Relaxed structures: amorphous Ge17In12Ag5Te66

A learned potential made each cell by melting and quenching, and DFT then relaxed it at 0 K.

A cell of the glass, with its volume free (Ag5Ge17In11Te65), relaxed in r2SCAN+rVV10:
98
Lattice="14.7662 0 0 0 14.7662 0 0 0 14.7662" pbc="T T T"
Te 4.966 11.831 0.206
Te 14.643 3.858 0.5
Te 7.271 13.704 0.547
Te 1.601 14.714 0.518
Te 9.217 1.29 0.763
Te 12.969 14.438 1.012
Ge 11.958 2.262 1.209
In 5.604 9.294 1.245
In 5.229 1.653 1.431
Te 12.608 7.625 1.502
Te 3.156 7.934 1.723
Te 10.796 10.884 1.843
Te 10.272 4.967 2.062
Te 3.546 3.978 2.232
Te 0.897 10.601 2.569
Te 8.815 7.418 2.719
In 8.334 12.307 2.75
Te 3.627 13.939 2.766
Ge 11.972 12.993 2.928
Te 6.413 5.948 3.15
Te 14.198 6.003 3.327
Te 7.12 9.883 3.558
In 9.108 2.805 3.738
Te 6.476 1.729 4.045
Te 14.172 12.294 4.289
Te 9.991 14.001 4.283
In 0.36 8.512 4.395
Te 1.852 0.644 4.485
Te 11.932 2.399 4.636
Ge 2.852 3.133 4.616
In 11.545 5.286 4.644
Te 5.858 13.708 4.676
Te 4.598 10.935 5.191
Te 0.507 4.066 5.571
Te 2.798 7.681 5.609
Te 12.907 9.663 5.746
Te 6.628 5.944 5.915
Te 8.952 4.482 6.177
Te 9.112 10.819 6.592
Ge 3.341 0.25 6.828
Te 11.922 7.139 6.779
Te 12.453 13.785 6.78
Te 4.289 2.886 6.863
Te 2.362 11.599 6.907
Ge 1.503 5.974 7.094
Te 9.022 0.944 7.309
Ge 11.673 1.599 7.275
In 6.438 10.75 7.388
Ag 14.695 9.894 7.935
Ag 9.741 8.523 7.989
Ag 2.849 9.155 8.143
Te 1.2 1.199 8.307
In 9.319 13.039 8.436
Te 14.486 7.094 8.744
Te 5.599 8.461 8.706
Ge 14.144 14.095 8.733
Te 3.191 5.001 8.813
Te 6.257 13.192 8.808
Ge 2.857 12.747 9.359
Te 11.45 4.072 9.507
In 8.986 2.676 9.675
Te 0.268 11.916 9.862
Te 4.897 1.743 9.976
Te 6.915 4.587 9.968
Te 8.388 7.018 9.956
Te 11.423 9.503 10.066
Te 2.138 7.464 10.247
Te 11.326 12.29 10.361
Te 12.735 0.646 10.494
Ge 2.605 0.428 10.573
Te 0.71 3.723 11.091
Te 7.888 11.062 11.14
Ge 5.77 9.341 11.203
Te 8.633 0.4 11.392
Te 10.538 5.951 11.37
Te 3.781 11.211 11.375
Ge 5.978 13.049 11.582
Ag 3.101 2.656 12.061
Ag 6.408 1.815 12.297
Te 5.18 6.929 12.65
Te 13.9 7.226 12.557
Te 14.501 14.72 12.629
Ge 11.403 8.799 12.681
Ge 14.187 2.553 13.002
Te 11.557 2.793 13.233
Ge 10.52 0.211 13.303
In 1.512 5.595 13.329
Te 13.149 10.901 13.374
Te 8.963 10.245 13.585
Te 3.909 0.563 13.781
Te 4.235 4.524 13.837
Te 2.602 8.565 13.873
Ge 10.818 12.205 14.197
In 1.907 11.735 14.257
Ge 12.518 5.599 14.365
Te 7.059 3.202 14.544
Ge 14.519 8.872 14.653
Te 7.09 7.204 14.756

A cell of the glass, with its volume free (Ag5Ge17In13Te67), relaxed in r2SCAN+rVV10:
102
Lattice="14.9476 0 0 0 14.9476 0 0 0 14.9476" pbc="T T T"
Te 10.375 4.451 0.105
Te 6.709 13.653 0.06
Te 6.577 7.223 0.596
Ge 10.394 8.477 0.566
Te 3.638 10.388 0.77
Te 6.554 2.492 0.902
Te 1.003 13.397 0.962
Te 12.527 3.186 1.246
Te 12.747 7.763 1.455
Te 3.013 0.473 1.598
Ge 6.369 11.2 1.635
In 7.009 4.915 2.202
Te 2.223 6.701 2.373
Te 9.124 11.42 2.518
Te 3.018 4.02 2.563
Te 12.46 11.27 2.58
Ge 9.281 8.539 2.848
Te 9.372 0.114 2.904
Ag 6.415 0.721 2.999
Ag 2.141 10.281 3.045
Te 9.548 5.687 3.168
Te 5.626 12.875 3.648
Te 6.707 9.027 3.674
In 11.764 13.766 3.716
Te 13.638 0.909 3.958
In 4.353 7.478 4.017
Te 2.533 13.504 4.056
Te 14.639 10.759 4.245
Te 14.033 4.567 4.586
Te 5.495 4.947 4.691
Te 9.842 2.241 4.788
Ge 8.364 12.778 5.018
In 1.728 3.858 5.11
Te 10.67 8.747 5.064
Ge 0.409 14.591 5.34
Te 2.995 9.352 5.618
Te 5.885 1.373 5.658
Ge 9.439 6.459 5.725
In 5.079 11.172 5.931
Ge 3.729 14.818 6.025
Te 10.86 12.842 6.297
Te 14.592 6.627 6.366
Te 11.049 4.543 6.488
Ag 13.883 9.425 6.544
Te 6.99 6.309 6.709
Te 7.686 10.456 6.703
Te 1.789 1.454 6.809
In 9.937 0.482 6.947
Te 14.212 13.113 7.193
Te 7.224 14.418 7.213
Te 2.386 5.541 7.382
Te 4.052 12.998 7.964
Te 13.827 2.514 8.446
Te 4.65 3.965 8.405
Te 11.735 9.85 8.365
Te 0.891 9.345 8.765
In 1.447 12.087 8.819
Te 9.985 7.703 8.886
Ge 11.658 4.184 9.117
Te 13.553 6.25 9.059
Te 8.161 11.845 9.106
Ge 7.572 2.317 9.325
In 13.756 14.851 9.484
Te 10.2 1.479 9.59
Te 5.575 7.993 9.745
In 0.701 4.371 10.052
Te 8.264 4.805 10.215
Te 3.15 2.528 10.308
In 8.145 9.333 10.444
Te 13.612 9.592 10.544
Ge 5.682 5.418 10.642
Te 11.842 13.175 10.763
Te 1.093 13.907 11.011
Te 2.174 6.544 11.282
Te 3.663 11.025 11.288
Te 5.524 13.498 11.296
Ge 9.436 14.489 11.492
Te 6.829 1.239 11.764
Te 12.102 5.801 11.952
Te 10.759 9.936 12.054
Ge 4.641 8.725 12.231
Te 14.588 2.78 12.294
Ge 4.698 3.307 12.533
Ag 11.776 3.011 12.613
In 13.882 12.915 12.724
Ge 7.715 12.472 12.765
Te 0.663 8.749 13.028
In 9.994 7.325 13.114
Te 6.971 9.881 13.102
Te 7.488 5.925 13.171
Te 2.84 5.266 13.602
Te 10.509 0.739 13.655
Te 3.146 1.15 13.74
Ge 4.401 13.763 13.707
Ge 8.592 2.677 13.841
Ge 2.531 11.972 13.826
In 13.787 6.759 14.008
Te 14.356 10.809 14.566
Te 10.231 11.081 14.684
Te 14.917 4.101 14.777
Ag 3.823 7.64 14.922
Te 13.773 14.776 14.858

A cell of the glass, with its volume free (Ag5Ge17In11Te65), relaxed in r2SCAN+rVV10:
98
Lattice="14.7159 0 0 0 14.7159 0 0 0 14.7159" pbc="T T T"
Te 11.199 0.627 0.26
Te 3.261 1.415 0.327
Te 12.748 7.804 0.804
Te 0.997 4.841 1.019
Ge 14.375 13.683 1.01
Ag 3.99 13.146 1.089
Te 7.513 2.674 1.191
Ag 9.535 10.303 1.208
Te 12.292 12.161 1.596
Te 13.695 1.446 1.661
In 3.56 3.918 1.673
Te 5.667 5.795 1.656
In 0.252 9.303 1.822
Te 7.992 12.519 1.895
In 8.963 0.448 2.138
Te 8.57 7.644 2.065
Te 2.804 8.374 2.442
Te 1.63 12.916 2.489
Te 11.641 3.988 2.681
Ag 13.784 6.025 2.659
Ge 8.659 4.21 3.209
Te 10.936 9.109 3.445
Te 5.098 14.083 3.673
Te 6.929 9.233 3.816
Te 13.529 10.801 3.784
Te 12.83 0.022 4.307
Te 6.111 5.156 4.344
Ag 11.488 6.378 4.301
In 2.252 6.437 4.415
Te 3.353 3.712 4.543
Te 0.935 2.155 4.748
Ge 3.967 10.018 4.72
Te 9.001 1.828 4.784
Ge 11.61 2.352 4.752
In 2.543 14.276 4.957
Te 9.479 12.486 5.088
Te 14.265 6.118 5.403
Ge 9.3 9.685 5.575
In 6.688 12.889 5.711
Ge 6.394 7.533 5.944
Te 9.388 6.011 6.047
Te 1.96 11.6 6.048
Ge 5.64 1.709 6.141
Te 14.482 8.787 6.242
Te 3.614 7.878 6.419
Te 13.049 13.541 6.852
Te 6.051 10.493 7
Te 12.271 3.226 7.129
Te 11.964 9.691 7.277
Ge 10.472 13.288 7.437
Ge 1.173 2.239 7.515
Te 3.403 0.676 7.581
Te 6.407 3.908 7.621
In 9.385 3.495 7.8
Te 2.461 4.559 8.043
Te 6.755 14.626 7.978
In 10.692 7.292 8.133
Te 3.71 11.573 8.321
Ag 13.732 1.08 8.425
Te 9.47 0.511 9.027
Ge 4.335 2.981 9.222
Te 13.151 6.108 9.247
Te 9.92 11.275 9.158
Te 6.373 7.187 9.368
Te 1.395 13.224 9.575
Te 14.461 11.049 10.027
Te 8.849 8.232 10.1
Ge 12.197 3.739 10.394
Te 9.684 4.742 10.446
Te 12.119 0.205 10.601
Ge 12.122 12.241 10.561
Te 5.644 11.199 10.844
Te 2.63 8.098 10.87
Ge 2.046 5.217 10.999
Te 12.702 8.213 11.083
Te 1.441 2.212 11.209
Ge 5.169 8.643 11.187
Ge 8.184 12.131 11.528
Te 5.035 0.083 11.634
Te 4.63 4.514 11.66
Te 8.696 2.407 11.772
In 2.629 13.342 12.17
Ge 3.7 2.154 12.517
Te 12.895 3.992 13.014
Te 11.863 11.239 12.992
Te 7.356 5.872 13.079
Te 9.29 10.175 13.113
In 13.828 6.737 13.192
Te 0.046 14.227 13.194
Te 8.979 14.407 13.165
Te 1.905 6.663 13.561
Te 6.033 8.24 13.661
Ge 0.513 2.31 13.935
Te 3.377 11.177 13.867
Te 0.656 10.601 14.082
Te 9.879 6.163 14.231
In 9.943 3.26 14.284
Te 6.525 13.429 14.36

A cell of the glass, with its volume free (Ag5Ge17In13Te67), relaxed in r2SCAN+rVV10:
102
Lattice="15.0954 0 0 0 15.0954 0 0 0 15.0954" pbc="T T T"
Te 0.082 11.025 0.092
Te 12.284 13.278 0.374
Te 7.769 12.576 0.675
Te 2.687 10.571 0.812
Ge 3.923 3.115 0.85
Te 5 0.571 0.965
Te 6.683 8.275 1.225
Te 13.477 2.961 1.369
Te 2 5.711 1.501
Te 12.357 6.941 1.48
Te 7.588 4.291 1.902
Ag 1.591 8.353 1.934
In 9.074 1.865 2.007
Ag 10.199 5.309 2.134
Te 10.862 10.939 2.068
Te 1.224 14.129 2.358
In 0.412 1.725 2.8
Te 5.173 10.085 2.987
Ge 12.309 8.996 3.161
Te 11.427 2.962 3.267
Ge 3.929 7.492 3.323
Te 8.835 8.035 3.339
In 3.677 0.167 3.581
Te 14.814 9.639 3.629
Te 2.82 2.974 3.846
Te 14.371 5.465 3.776
Te 8.234 0.079 4.146
Te 10.698 12.579 4.305
Te 5.8 13.361 4.442
Te 3.282 11.769 4.662
In 7.348 9.891 4.879
Te 6.56 2.128 5.115
Te 5.798 6.082 5.075
Ge 14.969 7.572 5.247
Ge 8.591 5.726 5.321
Te 11.098 8.184 5.279
Te 14.177 1.399 5.36
Te 2.45 7.563 5.729
Ge 13.915 3.954 5.915
Te 9.312 3.034 6.285
In 1.717 2.131 6.369
Te 8.889 11.69 6.451
Te 2.67 14.624 6.488
In 5.437 0.145 6.882
In 3.405 10.134 6.899
Te 5.89 8.747 7.108
Te 13.212 10.76 7.137
Te 13.833 13.487 7.118
Te 4.963 4.376 7.345
Te 11.338 14.55 7.282
Te 11.711 4.264 7.386
Te 13.602 7.447 7.506
Te 8.873 6.956 7.732
Te 0.697 4.333 7.753
Ag 10.614 10.236 8.15
Te 6.578 11.114 8.597
Ag 9.157 1.867 8.746
Te 7.52 14.534 8.705
Ge 3.336 6.384 8.805
Ge 13.255 2.353 8.877
In 7.065 5.329 9.111
Te 2.6 11.692 9.144
Te 4.314 2.012 9.167
In 0.023 10.613 9.169
Te 0.501 7.859 9.407
Te 11.357 0.607 9.894
Te 0.726 0.401 10.056
Ge 6.543 1.307 10.296
Ge 3.204 14.364 10.487
Te 11.177 6.679 10.568
Te 5.428 7.094 10.695
In 7.267 9.281 10.664
Te 10.143 9.319 10.767
Te 8.075 3.38 10.901
Te 2.592 4.691 10.87
Te 13.475 3.922 11.1
Te 13.622 11.199 11.53
Ag 0.829 2.536 11.851
Te 2.469 9.089 11.866
Te 9.591 12.906 12.011
In 14.868 13.765 12.067
Ge 11.715 2.317 12.296
Te 5.552 0.323 12.506
Ge 1.837 6.613 12.502
Te 2.456 13.068 12.88
Ge 0.135 9.593 13.005
Te 5.933 10.374 12.991
In 6.951 13.011 12.975
Ge 10.597 6.48 13.088
Te 8.028 6.69 13.318
Te 14.468 7.104 13.353
Te 5.084 4.142 13.652
Te 13.416 0.318 13.844
Te 11.077 4.21 14.245
Ge 7.822 4.142 14.269
Te 9.291 1.035 14.421
Te 11.646 8.577 14.375
Te 3.699 6.494 14.479
Ge 9.868 13.623 14.511
Te 1.536 2.495 14.581
Ge 8.11 9.943 14.645
In 2.43 14.961 14.995

A cell of the glass, with its volume free (Ag5Ge17In11Te65), relaxed in r2SCAN+rVV10:
98
Lattice="14.7651 0 0 0 14.7651 0 0 0 14.7651" pbc="T T T"
Ag 12.564 11.769 0.155
In 3.936 5.695 0.304
Te 12.209 1.335 0.574
Te 9.691 5.12 0.749
Ge 9.416 1.069 1.05
Te 1.966 2.412 1.026
Te 13.359 7.329 1.132
Te 9.974 13.057 1.482
Te 6.454 2.665 1.614
Te 9.954 9.136 1.555
Ge 3.216 0.181 1.686
Ge 6.226 9.285 1.919
Te 6.114 6.559 1.966
Ge 1.012 8.367 1.961
Te 2.073 5.933 2.478
Te 6.04 12.89 2.496
Te 13.925 2.089 2.799
Te 12.816 11.716 2.868
Ge 5.364 0.726 3.011
Te 3.846 9.665 3.003
Ge 8.372 12.032 3.313
Ge 14.241 14.154 3.277
Te 13.626 5.262 3.495
Ag 12.924 8.749 3.464
Ge 8.225 9.469 3.51
Te 9.522 2.032 3.649
Te 2.03 13.669 3.623
Ge 11.11 14.5 3.894
Ge 4.17 6.983 3.984
Te 10.951 5.246 4.289
Te 0.145 10.532 4.437
Te 4.768 11.519 5.009
Te 7.333 0.895 5.212
Te 3.56 1.611 5.198
Te 1.229 3.153 5.151
Te 11.153 7.867 5.339
Te 7.206 4.758 5.354
Te 4.464 4.36 5.496
Te 9.207 13.324 5.576
Te 13.535 14.455 5.817
Te 1.359 7.539 6.219
Te 6.629 7.716 6.386
Ge 13.625 11.857 6.44
Te 11.124 11.116 6.596
In 13.407 7.106 6.947
Te 5.29 13.862 6.951
Te 3.49 10.2 7.282
Te 7.553 10.208 7.603
Te 13.089 4.374 7.673
Te 9.721 2.273 7.873
In 8.248 4.633 8.035
In 1.218 2.959 8.187
Ge 5.375 11.621 8.357
In 4.919 6.777 8.486
Te 2.132 6.191 8.561
Te 5.459 1.9 8.691
Te 0.14 10.797 8.665
Ag 11.393 13.035 8.734
Te 1.815 13.528 8.707
Te 12.595 0.843 8.937
Te 9.704 6.939 8.855
Te 12.747 8.796 9.161
Te 8.693 13.173 9.327
In 7.989 1.079 9.746
Ge 8.008 8.727 9.821
Te 6.095 4.421 9.858
Ge 14.473 14.321 10.141
Ge 13.24 4.488 10.283
Te 2.081 9.851 10.82
Te 13.173 12.067 10.823
Te 5.329 12.385 10.812
In 3.466 0.781 10.894
Te 5.798 7.974 10.941
Ge 2.677 12.517 11.155
Te 10.983 3.492 11.381
Te 2.835 3.945 11.359
Te 13.344 6.909 11.425
Ag 10.453 6.398 11.486
Ge 0.301 3.35 11.614
Te 9.703 9.824 11.597
Ag 12.152 1.053 11.797
In 8.974 12.596 12.036
Te 0.261 0.822 12.429
Te 7.965 1.696 12.528
Te 2.858 6.762 12.742
Te 11.577 13.391 12.919
In 0.533 10.378 13.108
Te 8.292 5.982 13.25
Te 7.133 14.032 13.619
Te 14.388 4.874 13.71
Te 12.814 9.273 13.784
In 8.471 8.736 13.972
In 11.765 3.894 14.093
Te 6.122 10.181 14.223
Te 3.41 13.476 14.237
Te 4.439 2.913 14.325
Te 0.662 12.865 14.464
Te 2.548 9.018 14.592

A cell of the glass, with its volume free (Ag5Ge17In13Te67), relaxed in r2SCAN+rVV10:
102
Lattice="15.121 0 0 0 15.121 0 0 0 15.121" pbc="T T T"
Te 0.388 1.105 0.175
Te 2.318 4.554 0.272
Te 9.69 12.157 0.428
Te 3.562 8.771 0.667
Ge 5.528 13.125 0.827
Te 8.693 8.627 1.076
Te 12.56 3.197 1.198
Ge 7.887 13.833 1.231
Te 1.686 12.313 1.284
In 9.734 2.475 1.508
Ge 8.223 6.161 1.819
Te 11.326 7.792 1.863
Te 11.804 14.672 2.288
Te 13.994 5.924 2.394
Te 5.829 5.414 2.663
Ag 4.04 12.241 2.658
Te 0.586 0.748 2.967
Te 6.31 10.668 2.971
Te 5.13 1.476 3.121
Ge 13.228 1.535 3.099
In 4.724 8.181 3.317
Te 0.178 8.355 3.261
Te 12.05 10.803 3.406
Ge 9.251 11.364 3.48
Te 10.029 5.6 3.644
Te 8.399 14.02 3.796
Te 2.359 4.625 4.24
Te 9.168 2.91 4.303
Ge 2.372 7.316 4.4
Te 3.845 14.519 4.383
Ge 12.208 13.227 4.528
Te 2.691 10.828 4.64
In 14.675 4.629 4.846
Ge 8.716 8.996 4.911
Te 14.881 13.225 4.928
Ge 6.399 12.467 5.151
In 6.51 2.32 5.368
In 13.295 9.053 5.448
Te 13.114 2.402 5.576
Te 6.359 7.895 5.862
Te 8.692 11.317 6.312
Ag 14.819 0.4 6.521
Te 2.258 1.604 6.481
Te 11.026 14.644 6.635
Ge 7.754 5.664 6.658
Te 10.794 8.214 6.726
Te 4.47 10.611 6.729
Te 11.476 5.535 6.798
In 3.036 5.025 7.016
Te 14.3 6.466 6.967
Te 1.97 7.672 6.996
Te 14.455 11.247 7.001
Te 7.02 0.112 7.177
Te 5.675 4.079 7.493
In 4.211 0.011 7.658
In 12.567 13.021 8.321
Te 3.198 12.543 8.397
Te 1.522 3.309 8.559
Te 10.233 1.536 8.709
Te 8.518 6.427 9.129
Te 14.756 14.615 9.192
Te 12.37 3.128 9.268
Te 4.951 8.556 9.357
Te 9.844 9.814 9.74
Te 14.093 8.403 9.769
In 6.94 0.864 10.043
Te 4.102 0.816 10.493
Ge 11.571 7.7 10.507
Ge 6.444 6.806 10.616
Te 7.622 13.266 10.624
Ge 13.559 1.264 10.701
Te 11.172 12.201 10.651
In 4.843 13.185 10.737
Te 0.296 10.622 10.844
In 2.928 9.381 11.194
Te 7.914 3.118 11.338
Te 5.481 4.426 11.516
Te 14.601 4.947 11.951
Te 0.408 2.31 12.143
Te 2.821 6.811 12.248
Te 11.793 0.169 12.289
Ge 9.026 9.892 12.344
Te 1.14 13.85 12.338
Ag 12.995 11.087 12.352
Te 11.937 4.517 12.462
Te 7.625 7.574 12.787
Te 3.74 11.635 12.858
Te 11.413 8.735 13.02
Ag 8.286 12.296 13.11
In 13.827 14.218 13.853
Ag 5.214 7.44 14.04
Ge 0.557 10.593 14.054
Te 6.052 11.075 14.299
Te 14.636 8.066 14.479
Te 4.54 0.066 14.614
In 11.293 6.222 14.584
Ge 1.894 7.065 14.692
Ge 2.132 14.24 14.733
Te 8.757 4.639 14.872
Te 8.183 0.854 14.953
Te 5.059 4.716 15.038
Te 13.367 11.734 14.985
